Relaxed structures: amorphous Si40B30P30 oxide

A learned potential made each cell by melting and quenching, and DFT then relaxed it at 0 K.

A cell of the glass, with its volume free (B10O66P10Si13), relaxed in r2SCAN+rVV10:
99
Lattice="10.9294 0 0 0 10.9294 0 0 0 10.9294" pbc="T T T"
O 6.093 6.313 0.174
O 9.189 9.401 0.187
Si 10.02 10.767 0.245
O 2.66 2.297 0.461
Si 5.185 5.065 0.519
O 6.423 8.626 0.468
B 3.1 9.88 0.644
P 5.742 9.946 0.563
O 9.383 1.233 0.824
O 2.291 8.828 0.754
O 1.358 6.724 1.014
O 9.435 6.844 1.235
O 4.371 9.839 1.27
O 0.287 10.514 1.304
O 5.919 3.871 1.372
O 6.638 10.895 1.358
O 3.9 5.476 1.457
B 2.061 7.782 1.627
B 2.344 2.398 1.807
Si 9.376 1.857 2.332
O 9.009 3.467 2.313
O 2.1 3.657 2.268
O 10.55 8.561 2.506
B 0.214 9.74 2.48
O 2.288 1.301 2.605
Si 3.185 4.767 2.759
Si 9.396 7.342 2.786
Si 6.706 0.533 2.902
Si 5.701 3.329 2.882
O 2.416 7.892 2.9
O 5.633 1.714 2.978
O 8.259 5.782 3.015
O 8.104 8.351 2.982
O 8.203 1.068 3.139
O 10.732 1.76 3.169
P 8.391 4.373 3.435
O 4.364 3.922 3.51
O 0.781 10.286 3.597
Si 1.117 0.935 3.694
O 7.009 3.786 3.727
O 2.511 5.725 3.825
O 6.382 10.204 3.849
O 10.084 6.783 4.147
B 2.447 7.117 4.12
Si 7.291 8.914 4.212
O 9.202 4.098 4.708
O 6.3 7.701 4.678
O 3.839 7.584 4.81
O 1.497 7.45 5.126
O 1.528 1.225 5.199
O 8.3 9.386 5.385
Si 0.045 6.905 5.471
P 5.094 7.196 5.477
O 5.175 5.706 5.785
O 10.882 2.737 6.073
Si 10.084 4.1 6.081
O 0.053 5.423 6.162
B 1.024 1.866 6.335
O 6.467 3.526 6.266
O 7.578 5.894 6.424
O 10.194 7.88 6.546
P 6.477 4.933 6.638
Si 8.99 8.889 6.743
O 5.246 7.973 6.859
O 2.142 2.593 6.998
O 0.577 0.807 7.416
O 9.191 4.024 7.474
O 7.708 8.325 7.611
O 9.579 10.182 7.553
O 4.098 3.604 7.945
P 6.229 8.52 7.94
O 5.911 10.033 7.87
O 9.229 1.632 8.104
O 5.903 5.123 8.14
P 10.259 0.466 8.176
P 2.787 2.922 8.297
O 5.886 1.548 8.522
P 9.209 3.124 8.726
B 4.961 4.36 8.755
P 6.386 0.268 8.979
O 1.99 3.964 9.131
O 2.954 1.646 9.15
O 10.726 3.158 9.227
O 5.839 7.844 9.216
O 7.733 10.828 9.434
O 2.175 6.831 9.493
O 10.614 0.18 9.648
B 0.7 4.133 9.563
O 8.196 3.361 9.722
O 4.693 4.359 10.071
O 8.006 7.336 10.075
O 10.745 7.577 10.076
O 5.371 10.642 10.167
O 0.349 5.207 10.3
P 1.047 6.65 10.391
B 2.817 1.292 10.499
B 6.649 7.418 10.456
O 2.766 10.909 10.768
Si 9.307 7.791 10.879

A cell of the glass, with its volume free (B10O66P10Si13), relaxed in r2SCAN+rVV10:
99
Lattice="10.9117 0 0 0 10.9117 0 0 0 10.9117" pbc="T T T"
O 10.605 8.073 0.089
O 8.254 10.52 0.11
Si 3.921 0.509 0.181
O 9.535 1.581 0.155
P 10.619 2.509 0.705
B 8.721 0.676 0.823
B 6.194 4.343 0.833
O 10.721 5.449 0.8
O 3.426 6.38 0.9
O 2.693 10.852 1.047
O 5.235 0.289 1.111
O 8.453 7.305 1.064
O 1.887 8.137 1.124
O 0.851 1.661 1.23
O 0.28 10.008 1.408
P 0.418 8.452 1.472
O 7.057 5.219 1.554
B 2.9 7.356 1.699
O 5.372 3.582 1.809
Si 1.359 0.237 1.88
O 10.048 3.336 1.874
O 8.489 0.889 2.111
P 10.629 4.863 2.217
Si 8.015 6.212 2.262
B 5.267 0.352 2.461
O 10.749 7.814 2.634
B 4.699 4.157 2.811
O 9.349 5.45 2.853
O 0.922 4.789 3.016
O 3.305 7.608 2.952
O 4.161 0.919 3.119
O 4.765 5.444 3.216
O 6.302 10.789 3.186
O 1.372 0.298 3.436
Si 7.759 0.516 3.496
O 7.461 7.024 3.508
O 3.828 3.345 3.598
Si 4.043 6.635 4.061
O 7.498 1.926 4.249
P 3.883 1.965 4.227
O 8.728 10.435 4.289
B 1.578 0.588 4.831
O 5.237 7.457 4.79
O 2.591 1.698 4.928
Si 6.83 7.336 4.977
B 8.682 9.253 4.972
O 2.958 6.107 5.088
O 5.019 1.897 5.239
O 9.886 8.606 5.152
O 7.489 8.758 5.39
O 2.265 10.282 5.428
O 0.419 0.894 5.54
Si 6.589 2.228 5.556
O 0.774 6.976 5.652
O 6.646 3.76 5.972
O 7.231 6.239 6.088
B 2.185 6.674 6.119
P 10.615 7.849 6.312
B 10.662 1.648 6.429
O 9.099 4.318 6.528
O 2.801 8.08 6.46
P 2.058 9.373 6.616
O 6.986 1.173 6.684
O 0.072 2.927 6.777
Si 7.588 4.838 6.779
O 0.561 9.099 6.927
O 9.565 1.04 7.024
B 10.179 3.926 7.292
O 2.184 5.902 7.299
O 9.744 7.305 7.342
O 4.903 10.391 7.293
Si 8.161 1.067 7.765
O 2.47 10.093 7.95
O 3.416 1.423 8.13
P 3.87 10.836 8.202
O 7.212 4.732 8.362
O 10.423 4.476 8.489
O 7.931 10.53 8.546
O 7.993 2.268 8.825
O 5.435 2.874 8.786
Si 2.565 5.508 8.772
O 2.969 3.931 8.864
Si 3.886 2.664 9.126
Si 6.894 3.405 9.268
O 3.82 6.398 9.356
O 10.292 10.308 9.47
P 8.884 10.013 9.646
O 4.113 10.546 9.724
O 1.316 5.761 9.769
O 8.502 8.457 9.771
O 9.433 6.16 9.887
Si 10.798 5.041 9.976
O 0.182 3.385 10.498
O 3.693 2.04 10.627
P 4.592 6.451 10.728
P 9.232 7.422 10.679
O 5.245 5.059 10.814
O 6.985 3.49 10.866
O 5.43 7.634 10.903

A cell of the glass, with its volume free (B10O68P10Si14), relaxed in r2SCAN+rVV10:
102
Lattice="11.1632 0 0 0 11.1632 0 0 0 11.1632" pbc="T T T"
O 1.506 9.666 0.228
O 1.049 4.904 0.261
O 6.033 9.496 0.295
B 7.407 9.671 0.45
P 2.959 10.19 0.406
O 8.827 3.705 0.54
P 0.649 6.387 0.49
O 5.531 2.615 0.748
O 10.402 6.667 0.656
O 3.72 8.81 0.687
B 9.773 2.673 0.816
O 3.11 3.999 1.08
P 5.167 8.723 1.339
O 1.591 6.992 1.561
O 7.9 10.153 1.601
O 5.624 7.395 1.666
O 2.93 10.856 1.833
B 5.83 2.853 2.045
O 10.131 2.413 2.063
O 7.003 2.409 2.604
Si 3.579 4.26 2.592
O 5.025 9.712 2.58
O 5.052 3.684 2.813
O 3.568 5.854 2.866
P 4.014 10.888 3.02
O 4.68 1.008 3.119
Si 2.264 6.768 3.074
Si 8.057 10.095 3.199
O 9.633 10.129 3.448
O 1.056 9.763 3.608
Si 10.3 2.309 3.679
O 2.506 3.636 3.668
O 2.737 8.127 3.718
O 7.447 8.711 3.769
O 7.313 0.138 3.942
O 0.02 1.001 4.047
Si 7.335 1.764 4.037
O 1.201 5.914 3.977
O 11.071 3.615 4.177
Si 10.978 10.566 4.183
B 2.222 9.317 4.303
O 3.294 10.383 4.255
O 8.87 2.152 4.368
Si 1.286 4.36 4.46
O 5.561 7.194 4.987
Si 6.882 8.132 5.134
O 6.399 2.194 5.281
O 8.718 4.67 5.682
O 8.042 7.145 5.767
O 1.973 9.112 5.768
O 10.827 10.101 5.77
O 3.847 5.36 5.977
O 1.518 4.307 6.096
Si 5.135 6.284 6.244
O 6.554 9.261 6.222
B 6.199 1.523 6.444
P 8.001 5.708 6.379
O 5.363 0.42 6.5
O 6.472 5.424 6.67
P 0.887 9.709 6.681
Si 2.706 4.852 7.004
O 1.405 0.004 7.091
Si 5.77 10.208 7.262
O 4.659 7.133 7.518
O 6.883 1.902 7.579
O 8.645 5.951 7.829
O 3.476 3.76 7.934
O 0.563 8.896 7.852
O 4.473 9.475 7.917
O 2.114 5.965 8.1
B 4.18 8.194 8.18
Si 1.254 0.864 8.442
O 0.118 2.045 8.425
O 6.793 10.593 8.455
O 2.733 1.542 8.572
Si 7.312 0.915 8.81
O 8.95 0.874 8.872
P 8.189 6.769 9.096
O 6.841 7.298 9.06
P 3.363 2.811 9.164
O 9.089 3.479 9.23
O 3.255 7.898 9.213
Si 9.945 2.044 9.337
O 9.38 7.728 9.346
P 2.47 6.601 9.476
O 4.745 2.585 9.655
O 0.809 11.127 9.675
O 2.32 3.364 10.126
O 6.79 1.44 10.235
O 6.755 3.846 10.228
O 8.424 5.656 10.234
O 1.184 7.052 10.222
B 9.384 8.862 10.172
P 8.222 4.13 10.347
O 3.184 5.61 10.377
O 10.534 9.447 10.504
B 0.554 10.058 10.453
O 3.54 11.009 10.525
B 5.952 2.531 10.609
O 8.18 9.325 10.57
O 10.285 1.967 10.927
B 2.428 4.432 11.145

A cell of the glass, with its volume free (B10O66P10Si13), relaxed in r2SCAN+rVV10:
99
Lattice="11.2302 0 0 0 11.2302 0 0 0 11.2302" pbc="T T T"
P 4.396 1.369 0.03
Si 1.907 6.368 0.02
O 5.487 2.445 0.331
O 0.445 9.838 0.423
O 5.668 5.083 0.57
O 3.192 5.59 0.59
O 8.455 5.753 0.689
P 10.408 10.657 0.706
O 0.92 2.783 0.81
O 1.57 7.544 1.039
O 5.733 9.469 0.972
O 3.433 1.17 1.134
O 10.581 0.83 1.153
Si 1.431 9.066 1.543
Si 4.46 5.478 1.56
O 9.543 9.772 1.647
O 2.777 9.873 1.65
O 7.375 0.581 1.861
B 7.756 1.712 2.096
O 9.809 7.133 2.149
Si 0.581 1.919 2.161
P 8.751 5.965 2.207
O 8.176 2.945 2.277
B 5.711 10.012 2.269
O 1.435 0.601 2.526
O 4.659 6.774 2.511
B 9.458 3.373 2.619
O 4.28 4.224 2.605
O 9.664 4.745 2.628
Si 3.122 0.011 2.662
Si 10.102 8.631 2.703
O 4.787 10.881 2.677
O 0.447 8.899 2.839
O 10.437 2.504 2.904
O 7.571 6.229 3.016
O 1.574 3.029 3.204
O 6.597 9.43 3.177
O 3.527 1.468 3.651
B 4.836 6.79 3.878
P 4.778 4.132 4.099
O 9.324 8.897 4.066
O 2.752 10.377 4.097
P 2.55 2.456 4.197
O 5.95 3.329 4.341
O 4.79 5.608 4.614
O 4.976 7.934 4.58
Si 6.208 8.973 4.664
O 3.412 3.612 4.824
O 1.734 1.804 5.383
P 8.979 8.07 5.352
O 7.436 8.182 5.411
B 2.717 10.54 5.397
O 9.549 6.739 5.466
O 5.894 10.207 5.665
O 1.662 10.088 6.151
O 3.7 11.194 6.177
O 9.513 9.094 6.407
B 1.224 2.368 6.527
P 5.178 11.203 6.62
O 1.345 3.702 6.727
O 5.787 1.273 6.794
O 1.624 7.777 7.295
O 0.609 1.544 7.443
B 2.351 4.08 7.575
Si 1.586 9.366 7.57
O 4.504 7.973 7.831
O 3.156 3.072 8.048
O 2.482 5.353 7.958
Si 9.86 9.237 7.969
O 5.157 10.437 8.044
O 0.142 9.714 8.228
Si 1.53 6.582 8.35
O 8.852 10.471 8.383
O 11.203 6.136 8.479
P 4.313 9.204 8.579
O 2.825 9.743 8.593
O 9.538 7.869 8.749
B 9.965 6.562 8.846
O 9.987 1.386 9.04
P 0.346 1.582 8.992
B 3.951 2.977 9.143
O 0.531 3.081 9.435
O 9.095 5.665 9.39
P 8.907 0.316 9.5
O 4.881 3.899 9.493
O 1.074 0.608 9.777
O 2.071 7.064 9.804
O 7.666 0.928 9.899
O 3.686 1.885 9.969
O 4.751 9.107 10.083
O 7.399 3.908 10.32
Si 8.711 4.765 10.648
O 9.623 10.633 10.598
O 5.09 0.085 10.824
Si 5.875 3.854 10.777
Si 0.245 3.714 10.954
O 9.866 3.723 11.086
O 0.757 5.234 11.068
B 5.181 9.956 11.091

A cell of the glass, with its volume free (B10O66P10Si13), relaxed in r2SCAN+rVV10:
99
Lattice="11.1968 0 0 0 11.1968 0 0 0 11.1968" pbc="T T T"
Si 3.155 6.166 0.061
O 1.614 6.518 0.262
O 6.075 9.974 0.396
O 0.429 2.421 0.453
Si 0.069 6.144 0.596
O 7.088 3.289 0.712
O 11.127 4.611 1.028
O 1.146 11.122 1.071
B 0.209 3.364 1.429
O 3.938 6.13 1.462
O 2.733 3.552 1.592
O 9.031 2.12 1.837
O 10.804 7.068 1.834
P 6.317 9.473 1.856
O 5.332 8.261 1.95
P 7.894 2.994 2.055
O 6.435 5.796 2.128
O 3.954 1.377 2.201
O 7.696 9.213 2.232
Si 5.113 6.71 2.375
P 3.372 2.751 2.621
Si 1.342 10.677 2.622
O 8.214 4.357 2.729
O 5.602 10.575 2.696
O 0.178 3.073 2.766
O 0.563 9.317 2.794
O 6.769 2.302 2.92
B 7.545 5.587 2.885
Si 0.197 7.804 3.127
O 2.895 10.553 3.057
O 4.615 3.491 3.311
Si 4.319 0.11 3.358
O 0.637 0.577 3.577
O 1.633 7.146 3.598
O 7.993 6.497 3.756
Si 0.83 2.143 3.868
O 2.459 2.444 3.872
O 4.749 6.673 3.931
P 5.741 2.657 4.089
B 1.692 5.957 4.266
O 10.289 7.78 4.296
O 5.085 1.28 4.382
O 0.505 5.292 4.449
O 2.849 5.477 4.786
B 4.061 6.098 4.946
Si 9.054 6.93 4.9
O 4.332 10.281 4.953
O 6.305 3.406 5.19
O 0.27 2.416 5.351
B 10.966 5.242 5.603
O 9.647 5.579 5.585
O 6.534 9.325 5.717
O 8.36 7.812 6.024
P 5.29 10.066 6.059
O 4.616 6.215 6.18
B 7.717 8.856 6.627
O 10.333 0.459 6.659
Si 0.182 1.705 6.786
O 0.395 4.93 6.766
O 8.472 10.113 6.811
O 5.566 0.221 6.96
O 1.647 1.142 7.251
B 4.308 5.814 7.441
O 4.565 9.452 7.395
P 9.625 10.669 7.639
O 3.362 4.89 7.741
O 10.839 2.725 7.908
O 7.064 8.472 7.893
Si 11.08 4.332 8.178
P 4.937 10.754 8.27
O 5.051 6.436 8.405
O 10.485 9.781 8.399
O 8.857 0.574 8.615
O 3.638 0.166 8.713
Si 2.361 1.231 8.697
O 9.754 4.987 8.733
O 3.054 2.631 8.981
Si 2.756 4.218 9.088
O 1.159 4.461 9.169
O 8.456 6.927 9.236
P 7.46 8.021 9.294
O 5.918 10.604 9.347
O 6.571 3.572 9.457
B 4.971 7.078 9.571
O 1.363 0.754 9.837
B 9.32 5.812 9.805
P 8.866 0.963 10.115
O 6.169 7.604 10.055
O 7.88 9.293 10.081
O 8.781 2.501 10.203
O 3.86 7.311 10.316
P 7.623 3.669 10.448
O 3.412 4.8 10.427
B 6.936 10.299 10.545
O 10.319 6.44 10.554
O 8.416 4.944 10.694
O 7.639 0.363 10.776
O 10.149 0.475 10.766
Si 0.507 0.909 11.19

A cell of the glass, with its volume free (B10O68P10Si14), relaxed in r2SCAN+rVV10:
102
Lattice="11.0534 0 0 0 11.0534 0 0 0 11.0534" pbc="T T T"
O 10.297 0.247 0.102
B 5.125 2.679 0.133
O 1.922 3.959 0.077
O 3.556 9.749 0.063
B 2.462 10.457 0.484
O 8.36 2.497 0.584
P 4.836 8.987 0.662
O 5.961 9.884 0.865
O 3.869 2.283 0.956
O 10.838 7.716 1.149
O 5.615 3.683 1.254
O 1.858 10.36 1.698
O 1.277 6.063 1.824
O 4.329 8.15 1.851
P 8.761 2.396 2.024
P 4.334 3.307 2.003
B 0.775 7.327 1.999
O 10.271 2.661 2.104
O 3.506 4.561 2.297
O 8.372 0.99 2.539
O 1.219 3.602 2.825
Si 2 5.018 2.788
O 8.992 5.679 2.801
O 8.032 3.406 2.935
O 1.227 8.148 2.975
Si 1.919 9.61 3.148
B 11.032 3.232 3.158
O 4.557 2.588 3.346
B 4.43 8.48 3.329
B 8.355 4.635 3.463
O 5.718 9.002 3.695
O 3.411 9.454 3.667
O 7.483 7.421 3.784
O 4.206 7.189 4.02
P 8.476 0.406 4.077
O 8.322 10.023 4.081
P 8.684 6.554 4.176
O 1.03 10.483 4.232
O 2.62 1.116 4.315
O 2.078 5.633 4.27
O 10.489 3.381 4.375
B 6.649 8.378 4.409
O 9.702 1.066 4.62
O 7.226 1.21 4.684
Si 3.828 2.049 4.702
O 8.064 5.128 4.716
B 1.417 0.605 4.792
O 9.812 7.114 4.889
Si 3.105 6.643 5.011
O 5.613 4.156 5.406
O 4.962 1.228 5.522
O 3.29 3.28 5.629
O 0.741 1.347 5.722
Si 10.482 2.342 5.683
O 6.705 8.433 5.794
P 6.409 1.196 6.02
O 2.422 7.756 5.955
P 4.389 4.291 6.179
O 3.759 5.68 6.199
O 4.335 9.542 6.535
O 9.141 2.419 6.605
O 0.289 3.568 6.7
O 6.633 10.901 6.691
Si 5.928 9.412 6.813
O 6.774 2.327 6.896
Si 3.131 8.618 7.13
O 10.75 5.931 7.388
Si 8.148 3.142 7.726
O 4.414 3.972 7.723
O 7.316 4.558 7.72
O 10.405 8.532 7.72
O 1.922 9.505 7.715
P 10.846 4.454 7.811
O 8.257 6.771 7.765
B 7.238 5.87 8.056
Si 9.785 7.079 8.122
O 4.59 1.458 8.295
O 3.822 7.691 8.282
O 6.138 8.924 8.334
O 9.567 3.993 8.456
Si 0.507 9.434 8.455
P 4.174 2.778 8.731
O 6.09 6.324 8.668
O 0.048 10.981 8.708
O 2.588 2.779 8.916
O 0.882 4.522 8.941
Si 5.292 7.697 9.003
O 7.887 2.296 9.097
O 9.97 6.892 9.739
O 0.411 2.281 9.891
P 1.498 3.395 9.873
O 4.747 3.418 10.004
O 0.685 8.778 9.951
Si 0.426 0.647 10.126
O 8.03 0.092 10.501
Si 7.508 1.596 10.461
O 1.903 0.27 10.616
O 5.082 7.883 10.593
Si 10.454 8.102 10.713
O 9.239 9.176 10.752
B 9.181 10.525 10.82
O 6.005 1.645 10.958
